Relaxed structures from a DFT study of these cases:
- tricarbonyl(trimethylenemethane)ruthenium adsorbed on a full inhibitor layer of acetylacetone (enol) (bound by Hacac → C5H7O2* + H*; 2.6 per nm²) on bare C54-TiSi2(001)
- the reaction Ru(tmm)(CO)3 → Ru(tmm)(CO)2* + CO* (Ru(tmm)(CO)3 = tricarbonyl(trimethylenemethane)ruthenium) at a full inhibitor layer of acetylacetone (enol) (bound by Hacac → C5H7O2* + H*; 2.6 per nm²) on bare C54-TiSi2(001)
- the reaction [C5H7O2]* + Ru(tmm)(CO)3 → [C5H7O2]Ru(tmm)(CO)2* + CO (Ru(tmm)(CO)3 = tricarbonyl(trimethylenemethane)ruthenium) at a full inhibitor layer of acetylacetone (enol) (bound by Hacac → C5H7O2* + H*; 2.6 per nm²) on bare C54-TiSi2(001)
- tricarbonyl(trimethylenemethane)ruthenium adsorbed on a full inhibitor layer of acetylacetone (enol) (bound by Hacac → C5H7O2* + H*; 2.6 per nm²), less one molecule per cell, on bare C54-TiSi2(001)
- the reaction Ru(tmm)(CO)3 → Ru(tmm)(CO)2* + CO* (Ru(tmm)(CO)3 = tricarbonyl(trimethylenemethane)ruthenium) at a full inhibitor layer of acetylacetone (enol) (bound by Hacac → C5H7O2* + H*; 2.6 per nm²), less one molecule per cell, on bare C54-TiSi2(001)
- the reaction [C5H7O2]* + Ru(tmm)(CO)3 → [C5H7O2]Ru(tmm)(CO)2* + CO (Ru(tmm)(CO)3 = tricarbonyl(trimethylenemethane)ruthenium) at a full inhibitor layer of acetylacetone (enol) (bound by Hacac → C5H7O2* + H*; 2.6 per nm²), less one molecule per cell, on bare C54-TiSi2(001)

They can include metastable forms and reference structures, such as a clean host or a free molecule. Learned potentials proposed many of the starting structures, and made any amorphous part.

A slab (C27H38O11RuSi64Ti32), relaxed in r2SCAN+rVV10 with the first 48 atoms held:
173
Lattice="12.5473 0 0 -1.763 12.492 0 0 0 27.5" pbc="T T F"
Si 4.962 0.254 6
Ti 2.242 0.781 6
Si 12.07 1.307 6
Si 9.447 1.816 6
Ti 6.727 2.342 6
Si 4.008 2.869 6
Si 1.384 3.377 6
Ti 11.212 3.904 6
Si 8.493 4.43 6
Si 5.869 4.939 6
Ti 3.15 5.465 6
Si 0.43 5.992 6
Si 10.354 6.5 6
Ti 7.634 7.027 6
Si 4.915 7.553 6
Si 2.292 8.062 6
Ti -0.428 8.588 6
Si 9.4 9.115 6
Si 6.776 9.623 6
Ti 4.057 10.15 6
Si 1.338 10.676 6
Si -1.286 11.184 6
Ti 8.542 11.711 6
Si 5.822 12.238 6
Ti 0 0 8.127
Si 9.828 0.527 8.127
Si 7.204 1.035 8.127
Ti 4.485 1.562 8.127
Si 1.765 2.088 8.127
Si 11.689 2.596 8.127
Ti 8.97 3.123 8.127
Si 6.25 3.65 8.127
Si 3.627 4.158 8.127
Ti 0.907 4.684 8.127
Si 10.735 5.211 8.127
Si 8.112 5.719 8.127
Ti 5.392 6.246 8.127
Si 2.673 6.773 8.127
Si 0.049 7.281 8.127
Ti 9.877 7.808 8.127
Si 7.158 8.334 8.127
Si 4.534 8.842 8.127
Ti 1.815 9.369 8.127
Si -0.905 9.896 8.127
Si 9.019 10.404 8.127
Ti 6.299 10.931 8.127
Si 3.58 11.457 8.127
Si 0.956 11.965 8.127
Si 3.611 0.453 10.237
Si 5.366 2.674 10.228
Si 0.024 3.594 10.234
Si 1.794 5.795 10.223
Ti 3.612 7.794 10.206
Si 10.779 8.909 10.225
Si 5.4 9.813 10.211
Si 0.918 1.041 10.269
Si 8.042 2.095 10.277
Ti 2.706 3.132 10.319
Si 9.892 4.145 10.302
Ti 7.187 4.681 10.266
Si 4.447 5.25 10.33
Ti 11.638 6.256 10.315
Si 8.931 6.79 10.284
Si 6.343 7.259 10.286
Si 0.883 8.322 10.271
Si 2.763 10.346 10.33
Ti 0.03 10.931 10.294
Si 9.834 11.491 10.296
Si 7.237 11.94 10.308
Ti 4.517 12.478 10.303
Ti 10.747 1.556 10.428
Ti 8.079 9.385 10.406
Si 5.784 1.524 12.241
Si 2.207 4.676 12.249
Si 5.109 10.985 12.204
Si 3.238 1.598 12.26
Si 7.824 3.367 12.342
Si -0.417 4.73 12.252
Si 11.087 7.748 12.255
Si -0.545 12.351 12.323
Si 6.745 5.913 12.426
Si 4.039 6.603 12.41
Si 3.163 8.962 12.413
Si 0.623 9.631 12.407
Ti 8.349 0.74 12.507
Ti 0.666 2.421 12.52
Ti 4.878 3.893 12.548
Ti 9.505 5.538 12.505
Ti 1.26 7.039 12.526
Si 8.526 7.987 12.517
Ti 5.847 8.523 12.481
Ti 10.397 10.176 12.508
Si 11.134 0.168 12.632
Si 10.341 2.917 12.629
Ti 2.354 11.703 12.55
Si 7.628 10.777 12.663
H 6.158 5.011 13.618
H 1.072 10.605 13.625
O 7.573 8.372 13.957
H 11.178 0.524 14.104
H 10.441 2.667 14.111
O 4.061 3.628 14.337
O 10.15 5.781 14.34
O 0.502 6.821 14.323
O 3.242 12.043 14.297
O 7.796 0.628 14.364
O 1.209 2.684 14.365
H 5.217 9.305 14.426
C 7.419 9.778 14.436
O 10.334 10.125 14.362
C 6.007 9.803 15.02
H 5.652 10.82 15.167
C 10.281 6.196 15.539
C 9.674 10.302 15.484
C 3.294 12.436 15.511
C 7.484 0.718 15.6
C 1.334 3.108 15.567
C 3.822 3.643 15.585
C 0.179 6.96 15.55
C 8.335 10.137 15.551
O 4.896 6.741 15.694
H 3.079 0.639 15.778
H 11.917 3.817 15.897
H 8.297 6.807 15.925
H 5.792 4.345 16.012
H 1.744 8.328 16.005
H 6.008 9.284 15.984
C 6.226 0.411 16.14
H 8.923 2.187 16.131
C 11.462 6.706 16.104
C 2.538 3.513 16.153
H 1.532 11.431 16.162
H 12.146 2.132 16.323
H 8.614 5.119 16.315
C 1.996 12.417 16.257
H 9.445 0.535 16.389
C 0.069 3.118 16.368
C 9.034 6.128 16.37
C 1.292 7.43 16.439
H -1.487 11.622 16.408
C 8.587 1.209 16.49
C 5.011 3.755 16.493
H 2.068 6.657 16.451
H 7.87 10.323 16.515
H 5.413 2.748 16.648
C 10.531 10.693 16.645
C 4.846 7.054 16.791
H -1.256 9.925 16.819
H 6.13 0.592 17.203
H 2.489 3.697 17.22
H 11.384 6.941 17.158
H 3.868 0.183 17.309
H 0.229 3.414 17.403
H 9.21 6.403 17.409
H 8.29 1.277 17.535
H 4.754 4.179 17.464
H 0.969 7.628 17.46
H 9.945 10.831 17.554
H 7.507 8.177 17.892
O 3.281 10.161 18.285
C 3.839 9.169 18.408
H 7.08 5.813 18.498
Ru 4.822 7.545 18.642
C 6.867 8.465 18.718
H 6.857 9.52 18.964
C 3.35 6.43 19.125
C 6.452 6.162 19.308
O 2.495 5.734 19.437
C 6.582 7.517 19.749
H 6.128 5.412 20.019
C 5.605 7.938 20.706
H 5.576 8.981 20.994
H 5.261 7.229 21.448

A slab (C27H38O11RuSi64Ti32), relaxed in r2SCAN+rVV10 with the first 48 atoms held:
173
Lattice="12.5473 0 0 -1.763 12.492 0 0 0 27.5" pbc="T T F"
Si 4.962 0.254 6
Ti 2.242 0.781 6
Si 12.07 1.307 6
Si 9.447 1.816 6
Ti 6.727 2.342 6
Si 4.008 2.869 6
Si 1.384 3.377 6
Ti 11.212 3.904 6
Si 8.493 4.43 6
Si 5.869 4.939 6
Ti 3.15 5.465 6
Si 0.43 5.992 6
Si 10.354 6.5 6
Ti 7.634 7.027 6
Si 4.915 7.553 6
Si 2.292 8.062 6
Ti -0.428 8.588 6
Si 9.4 9.115 6
Si 6.776 9.623 6
Ti 4.057 10.15 6
Si 1.338 10.676 6
Si -1.286 11.184 6
Ti 8.542 11.711 6
Si 5.822 12.238 6
Ti 0 0 8.127
Si 9.828 0.527 8.127
Si 7.204 1.035 8.127
Ti 4.485 1.562 8.127
Si 1.765 2.088 8.127
Si 11.689 2.596 8.127
Ti 8.97 3.123 8.127
Si 6.25 3.65 8.127
Si 3.627 4.158 8.127
Ti 0.907 4.684 8.127
Si 10.735 5.211 8.127
Si 8.112 5.719 8.127
Ti 5.392 6.246 8.127
Si 2.673 6.773 8.127
Si 0.049 7.281 8.127
Ti 9.877 7.808 8.127
Si 7.158 8.334 8.127
Si 4.534 8.842 8.127
Ti 1.815 9.369 8.127
Si -0.905 9.896 8.127
Si 9.019 10.404 8.127
Ti 6.299 10.931 8.127
Si 3.58 11.457 8.127
Si 0.956 11.965 8.127
Si 3.612 0.45 10.236
Si 5.366 2.676 10.223
Si 0.028 3.59 10.233
Si 1.794 5.795 10.22
Ti 3.613 7.793 10.21
Si 10.781 8.908 10.227
Si 5.402 9.812 10.212
Si 0.92 1.041 10.266
Si 8.042 2.095 10.276
Ti 2.707 3.132 10.317
Si 9.892 4.145 10.302
Ti 7.188 4.681 10.262
Si 4.447 5.255 10.339
Ti 11.639 6.253 10.317
Si 8.931 6.79 10.286
Si 6.345 7.259 10.287
Si 0.884 8.32 10.272
Si 2.764 10.345 10.325
Ti 0.028 10.929 10.292
Si 9.836 11.489 10.295
Si 7.238 11.939 10.306
Ti 4.518 12.48 10.306
Ti 10.748 1.553 10.424
Ti 8.08 9.385 10.408
Si 5.783 1.538 12.244
Si -0.412 4.724 12.249
Si 2.21 4.674 12.242
Si 5.114 10.987 12.203
Si 3.238 1.594 12.255
Si 7.822 3.371 12.339
Si 11.081 7.746 12.258
Si -0.546 12.349 12.317
Si 6.766 5.913 12.418
Si 4.02 6.615 12.437
Si 3.159 8.97 12.411
Si 0.625 9.629 12.408
Ti 8.348 0.74 12.503
Ti 0.666 2.413 12.52
Ti 4.882 3.907 12.541
Ti 9.51 5.534 12.507
Ti 1.257 7.038 12.524
Si 8.523 7.986 12.521
Ti 5.842 8.525 12.484
Ti 10.399 10.176 12.508
Ti 2.356 11.7 12.548
Si 11.129 0.168 12.629
Si 10.335 2.911 12.617
Si 7.631 10.782 12.666
H 6.176 5.014 13.605
H 1.08 10.61 13.62
O 7.554 8.377 13.954
H 11.194 0.527 14.099
H 10.448 2.661 14.097
O 3.999 3.705 14.319
O 10.151 5.758 14.349
O 0.482 6.8 14.317
O 3.239 12.09 14.307
O 7.789 0.658 14.363
O 1.203 2.689 14.378
H 5.202 9.395 14.405
C 7.419 9.787 14.437
O 10.339 10.129 14.362
C 6.01 9.824 15.027
H 5.691 10.847 15.231
C 4.972 0.223 15.418
H 3.026 1.035 15.436
C 7.396 0.995 15.532
C 1.264 3.24 15.532
C 3.662 4.087 15.488
C 10.268 6.203 15.539
C 0.14 7.037 15.523
C 9.678 10.306 15.484
C 8.34 10.134 15.552
H 4.931 5.768 15.725
H 8.758 2.582 15.844
H 11.769 3.732 15.773
H 8.296 6.84 15.925
H 1.425 8.673 15.891
C 6.099 0.806 16.03
H 6.001 9.251 15.958
H 1.357 11.883 16.048
C 3.626 0.359 16.057
C 2.398 3.871 16.063
C 11.434 6.762 16.09
C -0.003 3.189 16.326
H 5.638 4.255 16.263
C 4.711 4.835 16.258
H 8.579 5.141 16.289
H 2.118 7.117 16.301
C 1.196 7.706 16.349
H 9.314 1.032 16.442
C 8.434 1.677 16.369
H 12.201 2.153 16.398
C 9.018 6.14 16.363
H -1.499 11.646 16.395
H 7.876 10.319 16.516
C 10.529 10.714 16.643
H -1.249 9.958 16.827
H 5.924 1.218 17.016
O 3.265 10.085 16.982
H 3.67 0.757 17.07
H 2.275 4.26 17.065
H 11.338 7.057 17.127
H 0.102 3.621 17.32
H 4.41 5.057 17.281
H 8.079 1.927 17.367
H 9.185 6.397 17.407
H 5.834 7.439 17.418
H 0.903 7.857 17.387
H 9.939 10.86 17.547
C 3.991 9.896 17.844
H 7.398 8.144 18.07
C 6.36 7.892 18.249
O 7.161 11.811 18.726
H 3.946 6.99 18.929
C 6.411 10.967 18.915
Ru 5.208 9.525 19.274
C 5.927 7.595 19.578
C 4.513 7.445 19.733
H 7.619 8.599 20.492
C 6.572 8.35 20.609
C 4.218 10.415 20.644
H 4.106 7.326 20.73
O 3.626 10.915 21.487
H 6.215 8.255 21.627

A slab (C27H38O11RuSi64Ti32), relaxed in r2SCAN+rVV10 with the first 48 atoms held:
173
Lattice="12.5473 0 0 -1.763 12.492 0 0 0 27.5" pbc="T T F"
Si 4.962 0.254 6
Ti 2.242 0.781 6
Si 12.07 1.307 6
Si 9.447 1.816 6
Ti 6.727 2.342 6
Si 4.008 2.869 6
Si 1.384 3.377 6
Ti 11.212 3.904 6
Si 8.493 4.43 6
Si 5.869 4.939 6
Ti 3.15 5.465 6
Si 0.43 5.992 6
Si 10.354 6.5 6
Ti 7.634 7.027 6
Si 4.915 7.553 6
Si 2.292 8.062 6
Ti -0.428 8.588 6
Si 9.4 9.115 6
Si 6.776 9.623 6
Ti 4.057 10.15 6
Si 1.338 10.676 6
Si -1.286 11.184 6
Ti 8.542 11.711 6
Si 5.822 12.238 6
Ti 0 0 8.127
Si 9.828 0.527 8.127
Si 7.204 1.035 8.127
Ti 4.485 1.562 8.127
Si 1.765 2.088 8.127
Si 11.689 2.596 8.127
Ti 8.97 3.123 8.127
Si 6.25 3.65 8.127
Si 3.627 4.158 8.127
Ti 0.907 4.684 8.127
Si 10.735 5.211 8.127
Si 8.112 5.719 8.127
Ti 5.392 6.246 8.127
Si 2.673 6.773 8.127
Si 0.049 7.281 8.127
Ti 9.877 7.808 8.127
Si 7.158 8.334 8.127
Si 4.534 8.842 8.127
Ti 1.815 9.369 8.127
Si -0.905 9.896 8.127
Si 9.019 10.404 8.127
Ti 6.299 10.931 8.127
Si 3.58 11.457 8.127
Si 0.956 11.965 8.127
Si 3.615 0.452 10.233
Si 5.364 2.675 10.225
Si 0.005 3.587 10.246
Ti 7.165 4.698 10.244
Si 1.788 5.782 10.23
Ti 3.609 7.795 10.211
Si 10.783 8.911 10.239
Si 5.394 9.828 10.217
Ti 6.292 0.003 10.321
Si 0.919 1.019 10.28
Ti 10.749 1.559 10.309
Si 8.037 2.126 10.302
Ti 2.7 3.119 10.331
Si 9.872 4.171 10.274
Si 4.439 5.255 10.341
Si 8.931 6.792 10.288
Si 6.337 7.274 10.285
Si 0.886 8.308 10.276
Si 2.774 10.35 10.336
Ti 0.059 10.907 10.265
Si 9.866 11.456 10.272
Si 7.244 11.961 10.319
Ti 11.638 6.242 10.351
Ti 8.078 9.399 10.429
Si 5.161 11.007 12.226
Si 3.243 1.591 12.267
Si 5.817 1.555 12.258
Si -0.337 4.721 12.304
Si 2.234 4.678 12.271
Si 11.057 7.762 12.284
Si -0.405 12.277 12.297
Si 11.218 0.209 12.418
Si 10.281 2.893 12.428
Si 7.725 3.455 12.354
Si 6.767 5.934 12.409
Si 4.022 6.631 12.445
Si 3.158 8.965 12.42
Si 0.614 9.624 12.399
Ti 0.511 2.298 12.544
Ti 9.489 5.496 12.514
Ti 1.251 7.027 12.538
Si 8.508 7.977 12.524
Ti 5.832 8.534 12.478
Ti 10.432 10.221 12.548
Ti 8.481 0.825 12.551
Ti 4.874 3.915 12.552
Ti 2.369 11.691 12.557
Si 7.634 10.791 12.729
H 11.793 1.181 13.582
H 9.804 1.964 13.635
H 6.162 5.05 13.591
H 1.051 10.615 13.604
O 7.508 8.382 13.931
O 7.65 0.655 14.329
O 1.409 2.535 14.302
O 10.15 5.742 14.346
O 0.495 6.839 14.339
O 3.196 11.97 14.337
O 4.136 3.668 14.359
H 5.24 9.59 14.431
O 10.399 10.239 14.41
C 7.464 9.774 14.497
C 6.07 9.839 15.115
H 1.12 0.066 15.249
C 1.842 2.039 15.398
C 7.342 0.872 15.548
C 10.236 6.254 15.512
C 0.127 7.045 15.544
H 5.851 10.842 15.478
C 4.017 3.317 15.578
C 8.423 9.931 15.619
C 9.758 10.119 15.553
C 3.342 12.175 15.587
H 8.257 6.918 15.804
H 8.518 2.61 15.868
C 1.054 0.903 15.959
H -0.006 1.164 16.019
H 1.583 8.518 15.995
H 6.016 9.134 15.95
H 1.366 11.463 15.98
C 2.988 2.498 16.065
H 6.074 3.508 16.079
C 11.394 6.819 16.068
C 6.17 0.403 16.156
H 9.313 1.104 16.306
C 8.357 1.636 16.345
H 8.526 5.244 16.279
C 8.964 6.246 16.303
C 1.201 7.593 16.438
C 5.103 3.789 16.498
H 5.08 4.882 16.537
H 2.038 6.889 16.461
C 2.323 11.55 16.495
H 11.152 3.134 16.56
H -1.033 9.593 16.631
H 8.002 9.858 16.618
H 2.656 10.537 16.748
H 0.315 3.76 16.808
C 10.62 10.203 16.776
H 1.419 0.58 16.932
H 10.946 11.23 16.945
H 3.129 2.124 17.07
H 11.28 7.125 17.1
H 6.096 0.574 17.223
C 11.877 3.588 17.227
H 9.103 6.568 17.334
H 8.058 1.774 17.383
H 2.203 12.103 17.426
H 5.004 3.388 17.505
H 0.856 7.782 17.454
H 10.086 9.862 17.661
H 9.409 3.625 18.233
C 11.411 4.451 18.262
O 10.55 0.06 18.612
H 0.864 5.087 18.802
C 11.058 1.051 18.882
C 10.169 4.072 18.861
C -0.133 4.896 19.179
C 1.139 2.05 19.342
Ru 11.899 2.715 19.306
O 2.22 1.67 19.382
H 9.814 4.623 19.723
H -0.434 5.467 20.049
C 11.614 2.636 21.195
O 11.421 2.632 22.322

A slab (C27H38O11RuSi64Ti32), relaxed in r2SCAN+rVV10 with the first 48 atoms held:
173
Lattice="12.5473 0 0 -1.763 12.492 0 0 0 27.5" pbc="T T F"
Si 4.962 0.254 6
Ti 2.242 0.781 6
Si 12.07 1.307 6
Si 9.447 1.816 6
Ti 6.727 2.342 6
Si 4.008 2.869 6
Si 1.384 3.377 6
Ti 11.212 3.904 6
Si 8.493 4.43 6
Si 5.869 4.939 6
Ti 3.15 5.465 6
Si 0.43 5.992 6
Si 10.354 6.5 6
Ti 7.634 7.027 6
Si 4.915 7.553 6
Si 2.292 8.062 6
Ti -0.428 8.588 6
Si 9.4 9.115 6
Si 6.776 9.623 6
Ti 4.057 10.15 6
Si 1.338 10.676 6
Si -1.286 11.184 6
Ti 8.542 11.711 6
Si 5.822 12.238 6
Ti 0 0 8.127
Si 9.828 0.527 8.127
Si 7.204 1.035 8.127
Ti 4.485 1.562 8.127
Si 1.765 2.088 8.127
Si 11.689 2.596 8.127
Ti 8.97 3.123 8.127
Si 6.25 3.65 8.127
Si 3.627 4.158 8.127
Ti 0.907 4.684 8.127
Si 10.735 5.211 8.127
Si 8.112 5.719 8.127
Ti 5.392 6.246 8.127
Si 2.673 6.773 8.127
Si 0.049 7.281 8.127
Ti 9.877 7.808 8.127
Si 7.158 8.334 8.127
Si 4.534 8.842 8.127
Ti 1.815 9.369 8.127
Si -0.905 9.896 8.127
Si 9.019 10.404 8.127
Ti 6.299 10.931 8.127
Si 3.58 11.457 8.127
Si 0.956 11.965 8.127
Si 8.008 2.059 10.241
Si 5.357 2.626 10.235
Si 0.005 3.613 10.228
Ti 3.611 7.803 10.21
Si 10.837 8.86 10.247
Si 5.427 9.811 10.219
Si 3.56 0.538 10.316
Si 0.916 1.038 10.257
Ti 2.718 3.077 10.335
Si 9.897 4.148 10.274
Ti 7.188 4.674 10.336
Si 4.442 5.211 10.293
Si 1.808 5.747 10.279
Ti 11.642 6.261 10.334
Si 8.961 6.802 10.274
Si 6.349 7.272 10.29
Si 0.89 8.3 10.273
Si 2.763 10.361 10.301
Ti 0.039 10.924 10.277
Si 9.834 11.487 10.282
Si 7.237 11.945 10.3
Ti 4.501 12.482 10.286
Ti 10.739 1.555 10.416
Ti 8.108 9.384 10.378
H 6.534 4.121 11.989
Si 5.086 10.997 12.186
Si 5.654 1.476 12.262
Si 8.026 3.255 12.295
Si 2.112 4.395 12.323
Si -0.401 4.747 12.269
Si 4.19 6.615 12.254
Si -0.455 12.369 12.305
Si 6.896 6.18 12.407
Si 11.187 7.674 12.434
Si 3.17 9.083 12.364
Si 0.581 9.623 12.368
Ti 8.292 0.727 12.541
Ti 0.498 2.353 12.455
Ti 4.786 3.91 12.488
Ti 9.465 5.496 12.465
Si 8.684 8.041 12.516
Ti 5.932 8.591 12.521
Ti 10.454 10.165 12.481
Ti 2.325 11.656 12.514
Si 11.143 0.134 12.57
Si 10.411 2.931 12.628
Ti 1.447 6.967 12.623
Si 7.669 10.797 12.588
Si 3.189 1.623 12.714
C 3.079 5.608 13.46
H 1.018 10.625 13.577
O -0.433 7.138 13.939
O 7.753 8.472 13.921
H 11.087 0.437 14.04
H 10.334 2.638 14.092
O 2.121 6.219 14.268
H 5.333 9.541 14.325
O 3.237 11.86 14.263
O 7.746 0.594 14.401
O 0.417 2.284 14.355
H 5.14 3.133 14.445
O 9.796 5.543 14.407
Ru 5.157 6.051 14.434
C 7.556 9.863 14.384
O 10.476 10.16 14.353
O 3.273 1.892 14.578
H 6.843 3.658 14.633
C 5.804 3.956 14.797
C 6.167 9.85 14.982
C -0.565 7.386 15.237
C 4.242 7.526 15.206
H 0.334 9.279 15.32
H 5.879 10.845 15.289
C 6.658 6.586 15.456
C 8.453 10.28 15.491
C 9.793 10.414 15.45
C 3.409 11.845 15.522
C 7.42 0.544 15.641
C 0.405 1.964 15.585
C 10.108 5.782 15.607
H 1.444 7.934 15.574
C 2.874 1.784 15.801
H 3.384 4.642 15.807
C 0.446 8.304 15.807
O 3.734 8.252 15.94
H 6.148 9.199 15.857
H 11.117 1.008 15.953
H 11.028 2.752 16.012
C 11.027 6.78 16.008
H 2.361 10.094 16.037
H 1.371 11.542 16.071
H 8.86 2.003 16.196
C 5.477 4.243 16.227
H 8.793 4.239 16.227
C 4.293 5.1 16.196
O 7.441 6.942 16.213
C 4.512 12.434 16.165
C 1.57 1.69 16.275
C 11.646 1.901 16.293
C 2.358 11.144 16.325
H -1.266 11.653 16.333
H 7.971 10.486 16.442
H 4.907 1.843 16.507
C 8.441 1.079 16.594
C 10.609 10.843 16.628
H 9.262 0.358 16.659
C 9.506 4.926 16.674
C 3.9 1.822 16.888
H 0.341 8.416 16.885
H -1.317 10.018 16.984
H 4.101 5.7 17.084
H 11.072 6.98 17.071
H 7.17 3.435 17.214
H 10.289 4.367 17.192
H 4.47 12.419 17.246
H 1.475 1.528 17.341
C 6.253 4 17.294
H 11.773 1.855 17.374
H 8.991 5.532 17.419
H 2.527 11.214 17.398
H 9.975 11.179 17.448
H 3.741 2.716 17.493
H 3.77 0.965 17.551
H 8.035 1.246 17.589
H 5.977 4.374 18.274

A slab (C20H32O8Si64Ti32), relaxed in r2SCAN+rVV10 with the first 48 atoms held:
156
Lattice="12.5473 0 0 -1.763 12.492 0 0 0 25" pbc="T T F"
Si 4.962 0.254 6
Ti 2.242 0.781 6
Si 12.07 1.307 6
Si 9.447 1.816 6
Ti 6.727 2.342 6
Si 4.008 2.869 6
Si 1.384 3.377 6
Ti 11.212 3.904 6
Si 8.493 4.43 6
Si 5.869 4.939 6
Ti 3.15 5.465 6
Si 0.43 5.992 6
Si 10.354 6.5 6
Ti 7.634 7.027 6
Si 4.915 7.553 6
Si 2.292 8.062 6
Ti -0.428 8.588 6
Si 9.4 9.115 6
Si 6.776 9.623 6
Ti 4.057 10.15 6
Si 1.338 10.676 6
Si -1.286 11.184 6
Ti 8.542 11.711 6
Si 5.822 12.238 6
Ti 0 0 8.127
Si 9.828 0.527 8.127
Si 7.204 1.035 8.127
Ti 4.485 1.562 8.127
Si 1.765 2.088 8.127
Si 11.689 2.596 8.127
Ti 8.97 3.123 8.127
Si 6.25 3.65 8.127
Si 3.627 4.158 8.127
Ti 0.907 4.684 8.127
Si 10.735 5.211 8.127
Si 8.112 5.719 8.127
Ti 5.392 6.246 8.127
Si 2.673 6.773 8.127
Si 0.049 7.281 8.127
Ti 9.877 7.808 8.127
Si 7.158 8.334 8.127
Si 4.534 8.842 8.127
Ti 1.815 9.369 8.127
Si -0.905 9.896 8.127
Si 9.019 10.404 8.127
Ti 6.299 10.931 8.127
Si 3.58 11.457 8.127
Si 0.956 11.965 8.127
Si 3.611 0.44 10.231
Si 5.364 2.652 10.226
Si 0.029 3.596 10.238
Si 1.788 5.799 10.221
Si 6.301 7.283 10.25
Ti 3.613 7.792 10.214
Si 10.783 8.922 10.22
Si 5.402 9.823 10.225
Si 0.916 1.035 10.269
Si 8.017 2.076 10.273
Ti 2.708 3.118 10.309
Si 9.907 4.147 10.293
Ti 7.199 4.661 10.315
Si 4.388 5.253 10.301
Ti 11.637 6.26 10.316
Si 8.966 6.816 10.293
Si 0.895 8.32 10.27
Si 2.776 10.336 10.329
Ti 0.036 10.929 10.294
Si 9.83 11.501 10.297
Si 7.24 11.94 10.316
Ti 4.522 12.47 10.303
Ti 10.742 1.565 10.442
Ti 8.082 9.397 10.404
H 6.261 4.723 11.95
Si 5.822 1.538 12.247
Si 3.259 1.578 12.246
Si 2.185 4.669 12.241
Si 5.108 10.982 12.225
Si -0.353 4.756 12.255
Si 7.042 6.219 12.286
Si 11.159 7.787 12.251
Si -0.511 12.358 12.318
Si 8.13 3.312 12.362
Si 4.019 6.574 12.437
Si 3.188 8.946 12.429
Si 0.654 9.633 12.401
Ti 8.363 0.74 12.53
Ti 0.69 2.415 12.517
Ti 4.69 3.837 12.492
Ti 9.568 5.562 12.515
Ti 1.277 7.046 12.531
Ti 5.886 8.521 12.478
Ti 10.427 10.199 12.512
Ti 2.369 11.69 12.549
Si 11.139 0.158 12.638
Si 8.664 8.124 12.563
Si 10.525 2.926 12.698
Si 7.621 10.79 12.684
H 1.08 10.601 13.629
O 7.682 8.427 13.995
H 11.186 0.5 14.113
H 10.577 2.677 14.179
O 10.23 5.838 14.347
O 0.556 6.834 14.338
O 3.251 12.07 14.298
O 7.82 0.613 14.392
O 1.29 2.689 14.358
O 4.162 3.736 14.356
H 5.281 9.345 14.442
O 10.384 10.17 14.367
C 7.474 9.822 14.475
C 6.071 9.785 15.078
H 5.713 10.786 15.315
C 5.005 0.127 15.451
H 3 0.791 15.534
C 1.389 3.145 15.549
C 10.348 6.252 15.548
C 9.731 10.388 15.49
C 7.431 0.896 15.575
C 3.812 3.967 15.563
C 0.25 6.981 15.57
C 8.394 10.226 15.572
H 11.956 3.774 15.948
H 5.342 5.404 15.921
H 8.389 6.941 15.908
H 8.802 2.461 15.979
H 6.089 9.179 15.99
C 3.674 0.172 16.137
C 6.134 0.689 16.071
C 2.546 3.71 16.11
C 11.536 6.734 16.128
H 1.7 8.453 16.062
H 1.476 11.66 16.155
H 12.242 2.075 16.279
H 8.624 5.238 16.284
H 2.219 6.8 16.334
H -1.409 11.734 16.334
C 8.479 1.523 16.444
C 0.136 3.071 16.368
C 4.89 4.547 16.431
C 9.087 6.226 16.358
C 1.368 7.48 16.437
H 9.359 0.873 16.463
H 7.935 10.435 16.534
H 5.679 3.797 16.558
C 10.599 10.826 16.625
H -1.196 10.06 16.837
H 3.725 0.579 17.145
H 5.971 1.043 17.082
H 2.444 3.997 17.149
H 11.455 6.974 17.18
H 0.305 3.319 17.414
H 4.524 4.848 17.412
H 9.249 6.489 17.401
H 8.132 1.711 17.458
H 1.087 7.565 17.485
H 10.02 11.02 17.527
